Relaxed crystal structures

Ba2EuReO6 (Fm-3m), relaxed in r2SCAN:
{"group": "Fm-3m", "cell": {"a": 8.502}, "sites": [["Ba", "8c", 0.25, 0.25, 0.25], ["Eu", "4a", 0, 0, 0], ["Re", "4b", 0.5, 0.5, 0.5], ["O", "24e", 0.2723, 0, 0]]}

Ba2YTcO6 (Fm-3m), relaxed in r2SCAN:
{"group": "Fm-3m", "cell": {"a": 8.37}, "sites": [["Ba", "8c", 0.25, 0.25, 0.25], ["Y", "4a", 0, 0, 0], ["Tc", "4b", 0.5, 0.5, 0.5], ["O", "24e", 0.2656, 0, 0]]}

Ba2LaReO6 (P-1), relaxed in r2SCAN:
{"group": "P-1", "cell": {"a": 6.02, "b": 6.035, "c": 6.059, "alpha": 60.65, "beta": 60.52, "gamma": 89.88}, "sites": [["Ba", "2i", 0.251, 0.7454, 0.5011], ["La", "1a", 0, 0, 0], ["Re", "1e", 0.5, 0.5, 0], ["O", "2i", 0.229, 0.3153, 0.0057], ["O", "2i", 0.2602, 0.2874, 0.4612], ["O", "2i", 0.3315, 0.7789, 0.9741]]}

Ba2LaReO6 (P21), relaxed in r2SCAN:
{"group": "P2_1", "cell": {"a": 5.846, "b": 6.238, "c": 8.857, "beta": 89.79}, "sites": [["Ba", "2a", 0.7659, 0, 0.7393], ["Ba", "2a", 0.7366, 0.4543, 0.5085], ["La", "2a", 0.7565, 0.5545, -0.0047], ["Re", "2a", 0.74, -0.0085, 0.2314], ["O", "2a", 0.6252, 0.927, 0.0151], ["O", "2a", 0.8277, 0.0429, 0.4489], ["O", "2a", 0.9722, 0.3407, 0.8204], ["O", "2a", 0.5424, 0.6417, 0.7373], ["O", "2a", 0.0999, 0.7538, 0.8402], ["O", "2a", 0.3854, 0.2148, 0.712]]}
